Relaxed structures from a DFT study of Re on Si's site in Si (Fd-3m)

They can include metastable forms and reference structures, such as a clean host or a free molecule. Learned potentials proposed many of the starting structures, and made any amorphous part.

A periodic cell (ReSi215, charge +1, net moment 2 μB), relaxed in HSE06:
216
Lattice="16.3327 0 0 0 0 16.3327 0 -16.3327 0" pbc="T T T"
Si 0.681 -15.651 0.684
Si 6.125 -15.651 0.681
Si 11.567 -15.652 0.683
Si 3.404 -12.929 0.681
Si 8.846 -12.929 0.681
Si 14.291 -12.928 0.683
Si 0.682 -10.208 0.681
Si 6.125 -10.208 0.681
Si 11.568 -10.208 0.681
Si 3.404 -7.486 0.681
Si 8.846 -7.486 0.681
Si 14.29 -7.486 0.681
Si 0.681 -4.765 0.683
Si 6.125 -4.765 0.681
Si 11.568 -4.765 0.681
Si 3.404 -2.042 0.683
Si 8.847 -2.043 0.681
Si 14.29 -2.043 0.684
Si 4.765 -14.29 2.041
Si 10.207 -14.29 2.042
Si 15.652 -14.289 2.042
Si 2.042 -11.568 2.041
Si 7.486 -11.568 2.042
Si 12.929 -11.568 2.042
Si 4.764 -8.847 2.042
Si 10.207 -8.847 2.042
Si 15.652 -8.847 2.042
Si 2.042 -6.126 2.042
Si 7.486 -6.125 2.042
Si 12.929 -6.126 2.041
Si 4.765 -3.403 2.042
Si 10.207 -3.403 2.041
Si 15.652 -3.404 2.042
Si 2.043 -0.681 2.042
Si 7.486 -0.681 2.042
Si 12.928 -0.681 2.042
Si 3.404 -15.652 3.401
Si 8.846 -15.651 3.402
Si 14.29 -15.651 3.399
Si 0.681 -12.929 3.401
Si 6.125 -12.929 3.402
Si 11.568 -12.929 3.402
Si 3.403 -10.207 3.402
Si 8.846 -10.208 3.402
Si 14.29 -10.208 3.402
Si 0.682 -7.486 3.402
Si 6.125 -7.486 3.402
Si 11.568 -7.486 3.402
Si 3.404 -4.765 3.402
Si 8.846 -4.765 3.402
Si 14.291 -4.765 3.401
Si 0.681 -2.043 3.399
Si 6.125 -2.043 3.402
Si 11.567 -2.042 3.401
Si 2.046 -14.287 4.758
Si 7.486 -14.29 4.763
Si 12.931 -14.292 4.761
Si 4.765 -11.568 4.763
Si 10.207 -11.569 4.763
Si 15.656 -11.567 4.762
Si 2.042 -8.846 4.763
Si 7.486 -8.847 4.763
Si 12.929 -8.847 4.763
Si 4.764 -6.125 4.763
Si 10.207 -6.126 4.763
Si 15.649 -6.127 4.762
Si 2.041 -3.402 4.761
Si 7.485 -3.404 4.763
Si 12.926 -3.407 4.758
Si 4.766 -0.677 4.762
Si 10.206 -0.684 4.762
Si 15.652 -0.68 4.756
Si 0.681 -15.651 6.112
Si 6.127 -15.652 6.123
Si 11.564 -15.646 6.12
Si 3.404 -12.929 6.124
Si 8.847 -12.929 6.123
Si 14.285 -12.925 6.12
Si 0.681 -10.206 6.123
Si 6.125 -10.207 6.124
Si 11.568 -10.208 6.123
Si 3.404 -7.486 6.123
Si 8.846 -7.486 6.124
Si 14.291 -7.488 6.123
Si 0.687 -4.769 6.119
Si 6.125 -4.765 6.123
Si 11.568 -4.765 6.124
Si 3.408 -2.047 6.12
Si 8.845 -2.042 6.123
Si 14.29 -2.043 6.111
Si 4.769 -14.287 7.482
Si 10.205 -14.292 7.486
Si 15.674 -14.278 7.472
Si 2.046 -11.564 7.482
Si 7.486 -11.568 7.485
Si 12.931 -11.566 7.486
Si 4.765 -8.846 7.485
Si 10.207 -8.848 7.485
Si 15.652 -8.847 7.484
Si 2.041 -6.128 7.486
Si 7.485 -6.126 7.485
Si 12.926 -6.131 7.482
Si 4.766 -3.402 7.486
Si 10.202 -3.407 7.482
Si 15.63 -3.416 7.472
Si 2.055 -0.659 7.472
Si 7.486 -0.681 7.484
Si 12.916 -0.703 7.472
Si 3.416 -15.651 8.846
Si 8.844 -15.651 8.846
Si 14.26 -15.622 8.817
Si 0.681 -12.917 8.846
Si 6.127 -12.929 8.846
Si 11.564 -12.925 8.841
Si 3.404 -10.206 8.847
Si 8.846 -10.208 8.846
Si 14.29 -10.205 8.846
Si 0.681 -7.489 8.846
Si 6.125 -7.486 8.846
Si 11.567 -7.488 8.846
Si 3.408 -4.769 8.841
Si 8.844 -4.765 8.846
Si 14.29 -4.777 8.846
Si 0.711 -2.073 8.817
Si 6.128 -2.043 8.846
Si 11.555 -2.043 8.846
Si 2.055 -14.278 10.186
Si 7.486 -14.29 10.208
Si 12.916 -14.277 10.23
Si 4.766 -11.567 10.204
Si 10.206 -11.567 10.212
Si 15.652 -11.562 10.208
Si 2.043 -8.847 10.208
Si 7.486 -8.847 10.208
Si 12.928 -8.847 10.208
Si 4.766 -6.127 10.212
Si 10.206 -6.126 10.204
Si 15.652 -6.132 10.208
Si 2.055 -3.416 10.23
Si 7.486 -3.404 10.208
Si 12.917 -3.416 10.186
Si 4.771 -0.68 10.208
Si 10.201 -0.681 10.208
Re 15.652 -0.68 10.208
Si 6.128 -15.651 11.57
Si 11.555 -15.651 11.57
Si 0.711 -15.622 11.6
Si 3.408 -12.925 11.575
Si 8.845 -12.928 11.569
Si 14.29 -12.916 11.57
Si 0.681 -10.205 11.57
Si 6.125 -10.208 11.57
Si 11.567 -10.206 11.57
Si 3.404 -7.488 11.569
Si 8.847 -7.486 11.57
Si 14.29 -7.489 11.57
Si 0.682 -4.777 11.57
Si 6.127 -4.765 11.57
Si 11.564 -4.769 11.575
Si 14.261 -2.071 11.599
Si 3.416 -2.043 11.57
Si 8.844 -2.043 11.57
Si 4.766 -14.292 12.93
Si 10.202 -14.287 12.934
Si 15.63 -14.277 12.944
Si 2.041 -11.566 12.93
Si 7.485 -11.568 12.931
Si 12.926 -11.564 12.934
Si 4.765 -8.847 12.931
Si 10.207 -8.846 12.931
Si 15.652 -8.847 12.932
Si 2.046 -6.131 12.934
Si 7.486 -6.126 12.931
Si 12.93 -6.128 12.93
Si 4.769 -3.407 12.934
Si 10.205 -3.402 12.93
Si 15.674 -3.416 12.944
Si 2.055 -0.703 12.944
Si 7.486 -0.681 12.932
Si 12.917 -0.658 12.944
Si 8.844 -15.652 14.293
Si 14.29 -15.651 14.305
Si 3.408 -15.646 14.296
Si 0.687 -12.925 14.296
Si 6.125 -12.929 14.292
Si 11.568 -12.929 14.292
Si 3.404 -10.208 14.292
Si 8.846 -10.208 14.292
Si 14.291 -10.206 14.293
Si 0.681 -7.488 14.293
Si 6.125 -7.486 14.292
Si 11.568 -7.486 14.293
Si 3.404 -4.765 14.292
Si 8.846 -4.765 14.293
Si 14.285 -4.769 14.296
Si 0.682 -2.043 14.305
Si 6.127 -2.042 14.293
Si 11.564 -2.048 14.296
Si 2.041 -14.292 15.655
Si 7.485 -14.29 15.654
Si 12.926 -14.287 15.658
Si 4.764 -11.569 15.653
Si 10.207 -11.568 15.653
Si 15.649 -11.567 15.654
Si 2.042 -8.848 15.654
Si 7.486 -8.847 15.653
Si 12.929 -8.846 15.653
Si 4.765 -6.126 15.653
Si 10.207 -6.125 15.653
Si 15.656 -6.127 15.654
Si 2.046 -3.407 15.658
Si 7.486 -3.404 15.653
Si 12.93 -3.402 15.655
Si 4.766 -0.684 15.654
Si 10.206 -0.677 15.654
Si 15.652 -0.681 15.66

A periodic cell (ReSi215, charge -1), relaxed in HSE06:
216
Lattice="16.3327 0 0 0 0 16.3327 0 -16.3327 0" pbc="T T T"
Si 0.679 -15.654 0.678
Si 6.126 -15.653 0.682
Si 11.569 -15.652 0.68
Si 3.401 -12.932 0.679
Si 8.847 -12.931 0.68
Si 14.29 -12.93 0.68
Si 0.68 -10.206 0.682
Si 6.124 -10.209 0.68
Si 11.569 -10.209 0.68
Si 3.402 -7.485 0.68
Si 8.847 -7.485 0.68
Si 14.291 -7.488 0.682
Si 0.681 -4.764 0.68
Si 6.124 -4.763 0.68
Si 11.57 -4.762 0.679
Si 3.402 -2.042 0.68
Si 8.845 -2.041 0.683
Si 14.292 -2.041 0.678
Si 4.763 -14.292 2.041
Si 10.208 -14.292 2.042
Si 15.652 -14.292 2.042
Si 2.041 -11.57 2.041
Si 7.486 -11.57 2.042
Si 12.93 -11.57 2.042
Si 4.763 -8.847 2.042
Si 10.208 -8.847 2.042
Si 15.652 -8.847 2.042
Si 2.041 -6.124 2.042
Si 7.486 -6.124 2.042
Si 12.93 -6.124 2.041
Si 4.763 -3.402 2.042
Si 10.208 -3.402 2.042
Si 15.652 -3.402 2.042
Si 2.041 -0.681 2.042
Si 7.486 -0.681 2.042
Si 12.93 -0.681 2.042
Si 3.402 -15.652 3.403
Si 8.845 -15.653 3.401
Si 14.292 -15.653 3.405
Si 0.681 -12.93 3.403
Si 6.124 -12.931 3.403
Si 11.57 -12.932 3.404
Si 3.402 -10.209 3.403
Si 8.847 -10.209 3.403
Si 14.291 -10.206 3.401
Si 0.68 -7.488 3.401
Si 6.124 -7.485 3.403
Si 11.569 -7.485 3.403
Si 3.401 -4.762 3.404
Si 8.847 -4.763 3.403
Si 14.29 -4.764 3.403
Si 0.679 -2.041 3.405
Si 6.126 -2.042 3.401
Si 11.569 -2.042 3.403
Si 2.038 -14.294 4.766
Si 7.486 -14.292 4.764
Si 12.931 -14.292 4.767
Si 4.762 -11.571 4.766
Si 10.209 -11.57 4.765
Si 15.651 -11.565 4.76
Si 2.041 -8.847 4.764
Si 7.486 -8.847 4.764
Si 12.93 -8.847 4.764
Si 4.763 -6.124 4.765
Si 10.21 -6.123 4.766
Si 15.653 -6.129 4.76
Si 2.041 -3.402 4.767
Si 7.485 -3.402 4.764
Si 12.933 -3.4 4.766
Si 4.767 -0.681 4.76
Si 10.204 -0.68 4.76
Si 15.652 -0.681 4.769
Si 0.681 -15.652 6.13
Si 6.124 -15.652 6.125
Si 11.565 -15.657 6.121
Si 3.4 -12.932 6.127
Si 8.848 -12.932 6.126
Si 14.296 -12.926 6.121
Si 0.681 -10.208 6.125
Si 6.124 -10.209 6.125
Si 11.57 -10.209 6.126
Si 3.401 -7.485 6.126
Si 8.847 -7.485 6.125
Si 14.29 -7.486 6.125
Si 0.676 -4.768 6.121
Si 6.123 -4.762 6.126
Si 11.571 -4.762 6.127
Si 3.406 -2.037 6.121
Si 8.847 -2.042 6.125
Si 14.291 -2.042 6.13
Si 4.761 -14.294 7.489
Si 10.211 -14.292 7.487
Si 15.649 -14.289 7.484
Si 2.038 -11.571 7.489
Si 7.486 -11.57 7.486
Si 12.931 -11.572 7.487
Si 4.763 -8.847 7.486
Si 10.208 -8.847 7.486
Si 15.652 -8.847 7.486
Si 2.041 -6.122 7.487
Si 7.485 -6.124 7.486
Si 12.933 -6.123 7.489
Si 4.761 -3.402 7.487
Si 10.21 -3.4 7.489
Si 15.655 -3.405 7.484
Si 2.043 -0.683 7.484
Si 7.486 -0.681 7.486
Si 12.928 -0.678 7.484
Si 3.398 -15.652 8.847
Si 8.849 -15.654 8.848
Si 0.681 -12.935 8.847
Si 6.124 -12.93 8.846
Si 3.402 -10.208 8.846
Si 8.845 -10.206 8.847
Si 14.292 -10.21 8.848
Si 0.679 -7.484 8.848
Si 6.126 -7.488 8.847
Si 11.569 -7.486 8.846
Si 8.847 -4.764 8.846
Si 14.291 -4.759 8.847
Si 6.122 -2.041 8.848
Si 11.574 -2.042 8.847
Si 14.301 -15.662 8.857
Si 11.565 -12.926 8.852
Si 3.406 -4.768 8.852
Si 0.67 -2.032 8.857
Si 2.043 -14.289 10.211
Si 7.486 -14.292 10.208
Si 12.928 -14.289 10.205
Si 4.767 -11.565 10.209
Si 10.204 -11.566 10.207
Si 15.652 -11.575 10.208
Si 2.041 -8.847 10.208
Si 7.486 -8.847 10.208
Si 12.93 -8.847 10.208
Si 4.767 -6.128 10.207
Si 10.204 -6.129 10.209
Si 15.652 -6.119 10.208
Si 2.043 -3.405 10.205
Si 7.486 -3.402 10.208
Si 12.928 -3.405 10.211
Si 4.758 -0.681 10.208
Si 10.213 -0.681 10.208
Re 15.652 -0.681 10.208
Si 0.67 -15.662 11.559
Si 6.122 -15.653 11.568
Si 11.574 -15.652 11.57
Si 3.406 -12.926 11.564
Si 8.847 -12.93 11.57
Si 14.291 -12.935 11.569
Si 0.679 -10.21 11.568
Si 6.126 -10.206 11.569
Si 11.569 -10.209 11.57
Si 3.402 -7.486 11.57
Si 8.845 -7.488 11.569
Si 14.292 -7.484 11.568
Si 0.681 -4.759 11.569
Si 6.124 -4.764 11.57
Si 11.565 -4.768 11.564
Si 3.398 -2.042 11.569
Si 8.849 -2.041 11.568
Si 14.301 -2.032 11.559
Si 4.761 -14.292 12.929
Si 10.21 -14.294 12.927
Si 15.655 -14.289 12.932
Si 2.041 -11.572 12.929
Si 7.485 -11.57 12.93
Si 12.933 -11.571 12.927
Si 4.763 -8.847 12.93
Si 10.208 -8.847 12.93
Si 15.652 -8.847 12.93
Si 2.038 -6.123 12.927
Si 7.486 -6.124 12.93
Si 12.931 -6.122 12.929
Si 4.761 -3.4 12.927
Si 10.211 -3.402 12.929
Si 15.649 -3.405 12.932
Si 2.043 -0.678 12.932
Si 7.486 -0.681 12.93
Si 12.928 -0.683 12.932
Si 3.406 -15.657 14.295
Si 8.847 -15.652 14.291
Si 14.291 -15.652 14.286
Si 0.676 -12.926 14.295
Si 6.123 -12.932 14.29
Si 11.571 -12.932 14.289
Si 3.401 -10.209 14.29
Si 8.847 -10.209 14.291
Si 14.29 -10.209 14.291
Si 0.681 -7.486 14.291
Si 6.124 -7.485 14.291
Si 11.57 -7.485 14.29
Si 3.4 -4.762 14.289
Si 8.848 -4.762 14.29
Si 14.296 -4.768 14.295
Si 0.681 -2.042 14.286
Si 6.124 -2.042 14.291
Si 11.565 -2.037 14.295
Si 2.041 -14.292 15.649
Si 12.931 -3.402 15.649
Si 15.652 -0.681 15.647
Si 7.485 -14.292 15.652
Si 12.933 -14.294 15.65
Si 4.763 -11.57 15.651
Si 10.21 -11.571 15.651
Si 15.653 -11.566 15.656
Si 2.041 -8.847 15.652
Si 7.486 -8.847 15.652
Si 12.93 -8.847 15.652
Si 4.762 -6.123 15.651
Si 10.209 -6.124 15.651
Si 15.651 -6.129 15.656
Si 2.038 -3.4 15.65
Si 7.486 -3.402 15.652
Si 4.767 -0.68 15.656
Si 10.204 -0.681 15.656

A periodic cell (ReSi215, net moment 1 μB), relaxed in HSE06:
216
Lattice="16.3327 0 0 0 0 16.3327 0 -16.3327 0" pbc="T T T"
Si 0.681 -15.652 0.68
Si 6.125 -15.652 0.68
Si 11.569 -15.651 0.681
Si 3.403 -12.931 0.679
Si 8.847 -12.93 0.68
Si 14.291 -12.929 0.682
Si 0.681 -10.206 0.682
Si 6.125 -10.208 0.68
Si 11.569 -10.209 0.681
Si 3.403 -7.485 0.681
Si 8.847 -7.486 0.68
Si 14.291 -7.488 0.682
Si 0.681 -4.765 0.682
Si 6.125 -4.763 0.68
Si 11.569 -4.763 0.679
Si 3.403 -2.042 0.681
Si 8.847 -2.042 0.68
Si 14.292 -2.041 0.68
Si 4.764 -14.291 2.041
Si 10.208 -14.291 2.042
Si 15.652 -14.291 2.041
Si 2.042 -11.569 2.04
Si 7.486 -11.569 2.041
Si 12.93 -11.569 2.043
Si 4.764 -8.847 2.041
Si 10.208 -8.847 2.041
Si 15.652 -8.847 2.041
Si 2.042 -6.125 2.043
Si 7.486 -6.125 2.041
Si 12.93 -6.125 2.04
Si 4.764 -3.402 2.042
Si 10.208 -3.402 2.041
Si 15.652 -3.403 2.041
Si 2.042 -0.68 2.041
Si 7.486 -0.68 2.041
Si 12.93 -0.68 2.041
Si 3.403 -15.651 3.402
Si 8.847 -15.652 3.403
Si 14.292 -15.652 3.403
Si 0.681 -12.929 3.401
Si 6.125 -12.93 3.402
Si 11.569 -12.931 3.404
Si 3.403 -10.209 3.402
Si 8.847 -10.208 3.402
Si 14.291 -10.206 3.401
Si 0.681 -7.488 3.401
Si 6.125 -7.486 3.402
Si 11.569 -7.485 3.402
Si 3.403 -4.763 3.404
Si 8.847 -4.763 3.402
Si 14.291 -4.765 3.401
Si 0.681 -2.041 3.403
Si 6.125 -2.042 3.403
Si 11.569 -2.042 3.402
Si 2.042 -14.289 4.762
Si 7.487 -14.291 4.763
Si 12.932 -14.291 4.765
Si 4.764 -11.57 4.764
Si 10.208 -11.569 4.764
Si 15.654 -11.564 4.76
Si 2.042 -8.848 4.762
Si 7.486 -8.847 4.763
Si 12.93 -8.846 4.762
Si 4.764 -6.124 4.764
Si 10.208 -6.124 4.764
Si 15.651 -6.129 4.76
Si 2.04 -3.402 4.765
Si 7.486 -3.402 4.763
Si 12.931 -3.404 4.762
Si 4.764 -0.679 4.764
Si 10.208 -0.682 4.764
Si 15.652 -0.68 4.764
Si 6.125 -15.651 6.125
Si 11.57 -15.653 6.125
Si 0.676 -15.646 6.121
Si 3.402 -12.93 6.125
Si 8.849 -12.931 6.125
Si 14.29 -12.921 6.12
Si 0.682 -10.207 6.124
Si 6.126 -10.209 6.124
Si 11.568 -10.206 6.123
Si 3.404 -7.487 6.123
Si 8.846 -7.485 6.124
Si 14.291 -7.487 6.124
Si 0.682 -4.773 6.12
Si 6.123 -4.762 6.125
Si 11.57 -4.763 6.125
Si 3.402 -2.041 6.125
Si 8.847 -2.042 6.125
Si 14.296 -2.048 6.121
Si 4.766 -14.289 7.486
Si 10.21 -14.291 7.488
Si 15.655 -14.28 7.48
Si 2.042 -11.568 7.485
Si 7.488 -11.569 7.485
Si 12.93 -11.565 7.485
Si 4.765 -8.848 7.485
Si 10.207 -8.846 7.485
Si 15.652 -8.847 7.485
Si 2.042 -6.128 7.485
Si 7.485 -6.125 7.485
Si 12.93 -6.126 7.485
Si 4.762 -3.402 7.488
Si 10.206 -3.404 7.486
Si 15.65 -3.414 7.48
Si 2.047 -0.659 7.48
Si 7.486 -0.68 7.485
Si 12.925 -0.702 7.48
Si 8.847 -15.652 8.847
Si 14.278 -15.65 8.834
Si 0.681 -12.926 8.846
Si 6.126 -12.928 8.847
Si 11.565 -12.921 8.846
Si 3.404 -10.207 8.846
Si 8.846 -10.206 8.846
Si 14.291 -10.206 8.847
Si 0.681 -7.487 8.847
Si 6.126 -7.488 8.846
Si 11.568 -7.486 8.846
Si 3.407 -4.773 8.846
Si 8.846 -4.765 8.847
Si 14.291 -4.768 8.846
Si 0.694 -2.044 8.834
Si 6.125 -2.041 8.847
Si 3.407 -15.646 8.851
Si 11.565 -2.048 8.851
Si 2.047 -14.28 10.205
Si 7.486 -14.291 10.208
Si 12.925 -14.28 10.211
Si 4.768 -11.565 10.206
Si 10.204 -11.565 10.209
Si 15.652 -11.567 10.208
Si 2.043 -8.847 10.208
Si 7.486 -8.847 10.208
Si 12.929 -8.847 10.208
Si 4.768 -6.129 10.209
Si 10.204 -6.129 10.206
Si 15.652 -6.127 10.208
Si 2.047 -3.414 10.211
Si 7.486 -3.403 10.208
Si 12.925 -3.414 10.205
Si 4.764 -0.68 10.208
Si 10.208 -0.68 10.208
Re 15.652 -0.68 10.208
Si 6.125 -15.652 11.569
Si 0.694 -15.65 11.581
Si 11.565 -15.646 11.565
Si 3.408 -12.921 11.57
Si 8.846 -12.928 11.569
Si 14.291 -12.926 11.569
Si 0.681 -10.206 11.569
Si 6.126 -10.206 11.57
Si 11.568 -10.207 11.57
Si 3.404 -7.486 11.57
Si 8.846 -7.488 11.57
Si 14.291 -7.487 11.569
Si 0.681 -4.768 11.569
Si 6.126 -4.765 11.569
Si 11.565 -4.773 11.57
Si 3.407 -2.048 11.565
Si 8.847 -2.041 11.569
Si 14.278 -2.044 11.581
Si 4.762 -14.291 12.928
Si 10.206 -14.289 12.93
Si 15.65 -14.28 12.936
Si 2.042 -11.565 12.931
Si 7.485 -11.569 12.93
Si 12.93 -11.568 12.93
Si 4.765 -8.846 12.931
Si 10.207 -8.848 12.931
Si 15.652 -8.847 12.931
Si 2.042 -6.126 12.93
Si 7.488 -6.125 12.93
Si 12.93 -6.128 12.931
Si 4.766 -3.404 12.93
Si 10.21 -3.402 12.928
Si 15.655 -3.414 12.936
Si 2.047 -0.702 12.936
Si 7.486 -0.68 12.93
Si 12.925 -0.658 12.936
Si 3.402 -15.653 14.29
Si 8.847 -15.651 14.291
Si 14.296 -15.646 14.295
Si 0.682 -12.921 14.296
Si 6.123 -12.931 14.291
Si 11.57 -12.93 14.29
Si 3.404 -10.206 14.292
Si 8.846 -10.209 14.291
Si 14.291 -10.207 14.292
Si 0.682 -7.487 14.292
Si 6.126 -7.485 14.291
Si 11.568 -7.487 14.292
Si 3.402 -4.763 14.29
Si 8.849 -4.762 14.291
Si 14.29 -4.773 14.296
Si 0.676 -2.048 14.295
Si 6.125 -2.042 14.291
Si 11.57 -2.041 14.29
Si 2.04 -14.291 15.65
Si 7.486 -14.291 15.652
Si 12.931 -14.289 15.654
Si 4.764 -11.569 15.652
Si 10.208 -11.57 15.652
Si 15.651 -11.564 15.656
Si 2.042 -8.846 15.653
Si 7.486 -8.847 15.652
Si 12.93 -8.848 15.653
Si 4.764 -6.124 15.652
Si 10.208 -6.124 15.652
Si 15.654 -6.129 15.656
Si 2.042 -3.404 15.654
Si 7.487 -3.402 15.652
Si 12.932 -3.402 15.65
Si 4.764 -0.682 15.652
Si 10.208 -0.679 15.652
Si 15.652 -0.68 15.652

A periodic cell (ReSi215, charge -1), relaxed in HSE06:
216
Lattice="16.3327 0 0 0 0 16.3327 0 -16.3327 0" pbc="T T T"
Si 0.68 -15.653 0.678
Si 6.127 -15.652 0.682
Si 11.569 -15.651 0.68
Si 3.402 -12.931 0.679
Si 8.848 -12.93 0.68
Si 14.291 -12.93 0.68
Si 0.681 -10.206 0.682
Si 6.125 -10.208 0.68
Si 11.57 -10.208 0.68
Si 3.402 -7.485 0.68
Si 8.848 -7.485 0.68
Si 14.292 -7.487 0.682
Si 0.681 -4.763 0.68
Si 6.124 -4.763 0.68
Si 11.571 -4.762 0.679
Si 3.403 -2.042 0.68
Si 8.845 -2.041 0.682
Si 14.293 -2.04 0.678
Si 4.764 -14.291 2.041
Si 10.209 -14.291 2.042
Si 15.652 -14.292 2.041
Si 2.041 -11.569 2.041
Si 7.486 -11.569 2.041
Si 12.931 -11.569 2.042
Si 4.763 -8.847 2.041
Si 10.209 -8.847 2.041
Si 15.652 -8.847 2.041
Si 2.041 -6.124 2.042
Si 7.486 -6.124 2.041
Si 12.931 -6.124 2.041
Si 4.764 -3.402 2.042
Si 10.209 -3.402 2.041
Si 15.652 -3.402 2.041
Si 2.041 -0.68 2.041
Si 7.486 -0.68 2.042
Si 12.931 -0.68 2.041
Si 3.403 -15.652 3.403
Si 8.845 -15.652 3.401
Si 14.293 -15.653 3.405
Si 0.681 -12.93 3.403
Si 6.124 -12.93 3.403
Si 11.571 -12.931 3.404
Si 3.402 -10.208 3.403
Si 8.848 -10.208 3.403
Si 14.292 -10.206 3.401
Si 0.681 -7.488 3.401
Si 6.125 -7.485 3.403
Si 11.57 -7.485 3.403
Si 3.402 -4.762 3.404
Si 8.848 -4.763 3.403
Si 14.291 -4.763 3.403
Si 0.68 -2.04 3.405
Si 6.127 -2.041 3.401
Si 11.569 -2.042 3.403
Si 2.039 -14.294 4.766
Si 7.486 -14.291 4.764
Si 12.931 -14.292 4.766
Si 4.762 -11.571 4.765
Si 10.209 -11.57 4.764
Si 15.652 -11.565 4.76
Si 2.041 -8.847 4.764
Si 7.486 -8.847 4.764
Si 12.931 -8.847 4.764
Si 4.763 -6.124 4.764
Si 10.21 -6.123 4.765
Si 15.653 -6.128 4.76
Si 2.041 -3.402 4.766
Si 7.486 -3.402 4.764
Si 12.933 -3.399 4.766
Si 4.767 -0.681 4.76
Si 10.205 -0.68 4.76
Si 15.652 -0.68 4.769
Si 0.681 -15.652 6.129
Si 6.125 -15.651 6.125
Si 11.565 -15.657 6.121
Si 3.401 -12.932 6.127
Si 8.848 -12.931 6.126
Si 14.296 -12.926 6.121
Si 0.681 -10.208 6.125
Si 6.124 -10.208 6.125
Si 11.571 -10.209 6.126
Si 3.402 -7.484 6.126
Si 8.848 -7.485 6.125
Si 14.291 -7.485 6.125
Si 0.676 -4.767 6.121
Si 6.124 -4.762 6.126
Si 11.571 -4.761 6.127
Si 3.406 -2.037 6.121
Si 8.848 -2.042 6.125
Si 14.291 -2.042 6.129
Si 4.762 -14.294 7.489
Si 10.211 -14.292 7.486
Si 15.65 -14.289 7.483
Si 2.039 -11.571 7.489
Si 7.486 -11.569 7.486
Si 12.931 -11.572 7.486
Si 4.764 -8.847 7.486
Si 10.209 -8.847 7.486
Si 15.652 -8.847 7.486
Si 2.041 -6.122 7.486
Si 7.486 -6.124 7.486
Si 12.933 -6.122 7.489
Si 4.761 -3.402 7.486
Si 10.21 -3.399 7.489
Si 15.655 -3.404 7.484
Si 2.043 -0.683 7.484
Si 7.486 -0.68 7.486
Si 12.928 -0.678 7.484
Si 3.398 -15.652 8.846
Si 8.849 -15.653 8.848
Si 0.681 -12.935 8.846
Si 6.125 -12.93 8.846
Si 3.403 -10.208 8.846
Si 8.845 -10.206 8.847
Si 14.293 -10.21 8.848
Si 0.68 -7.483 8.848
Si 6.127 -7.488 8.847
Si 11.569 -7.485 8.846
Si 8.848 -4.763 8.846
Si 14.291 -4.759 8.846
Si 6.123 -2.04 8.848
Si 11.574 -2.042 8.846
Si 14.302 -15.662 8.856
Si 11.565 -12.926 8.852
Si 3.407 -4.768 8.852
Si 0.67 -2.032 8.857
Si 2.044 -14.289 10.21
Si 7.486 -14.292 10.208
Si 12.929 -14.289 10.205
Si 4.768 -11.565 10.208
Si 10.205 -11.565 10.207
Si 15.652 -11.574 10.208
Si 2.041 -8.847 10.208
Si 7.486 -8.847 10.208
Si 12.931 -8.847 10.208
Si 4.768 -6.128 10.207
Si 10.205 -6.128 10.208
Si 15.652 -6.119 10.208
Si 2.044 -3.405 10.205
Si 7.486 -3.402 10.208
Si 12.929 -3.404 10.21
Si 4.758 -0.68 10.208
Si 10.214 -0.68 10.208
Re 15.652 -0.68 10.208
Si 0.671 -15.662 11.559
Si 6.123 -15.653 11.568
Si 11.574 -15.652 11.569
Si 3.407 -12.926 11.564
Si 8.848 -12.93 11.569
Si 14.291 -12.935 11.569
Si 0.68 -10.21 11.568
Si 6.127 -10.206 11.569
Si 11.569 -10.208 11.569
Si 3.403 -7.485 11.569
Si 8.845 -7.488 11.569
Si 14.293 -7.483 11.568
Si 0.681 -4.759 11.569
Si 6.125 -4.763 11.569
Si 11.565 -4.767 11.564
Si 3.398 -2.042 11.569
Si 8.849 -2.04 11.568
Si 14.301 -2.031 11.559
Si 4.761 -14.292 12.929
Si 10.21 -14.294 12.927
Si 15.655 -14.289 12.932
Si 2.041 -11.572 12.929
Si 7.486 -11.569 12.929
Si 12.933 -11.571 12.927
Si 4.764 -8.847 12.929
Si 10.209 -8.846 12.929
Si 15.652 -8.847 12.929
Si 2.039 -6.122 12.927
Si 7.486 -6.124 12.929
Si 12.931 -6.122 12.929
Si 4.762 -3.399 12.927
Si 10.211 -3.402 12.929
Si 15.65 -3.404 12.931
Si 2.044 -0.678 12.932
Si 7.486 -0.68 12.929
Si 12.928 -0.683 12.932
Si 3.407 -15.657 14.295
Si 8.848 -15.651 14.291
Si 14.291 -15.652 14.286
Si 0.676 -12.926 14.295
Si 6.124 -12.931 14.29
Si 11.571 -12.932 14.289
Si 3.401 -10.209 14.29
Si 8.848 -10.208 14.29
Si 14.291 -10.208 14.291
Si 0.681 -7.485 14.291
Si 6.124 -7.485 14.29
Si 11.571 -7.484 14.29
Si 3.401 -4.761 14.289
Si 8.848 -4.762 14.29
Si 14.296 -4.767 14.295
Si 0.681 -2.042 14.286
Si 6.125 -2.042 14.291
Si 11.565 -2.037 14.295
Si 2.041 -14.292 15.649
Si 12.933 -14.294 15.65
Si 2.039 -3.399 15.65
Si 12.931 -3.402 15.649
Si 15.652 -0.68 15.646
Si 7.486 -14.291 15.652
Si 4.763 -11.57 15.651
Si 10.21 -11.571 15.65
Si 15.653 -11.565 15.656
Si 2.041 -8.847 15.652
Si 7.486 -8.847 15.651
Si 12.931 -8.847 15.652
Si 4.762 -6.123 15.65
Si 10.209 -6.124 15.651
Si 15.652 -6.128 15.656
Si 7.486 -3.402 15.652
Si 4.768 -0.68 15.656
Si 10.204 -0.681 15.656
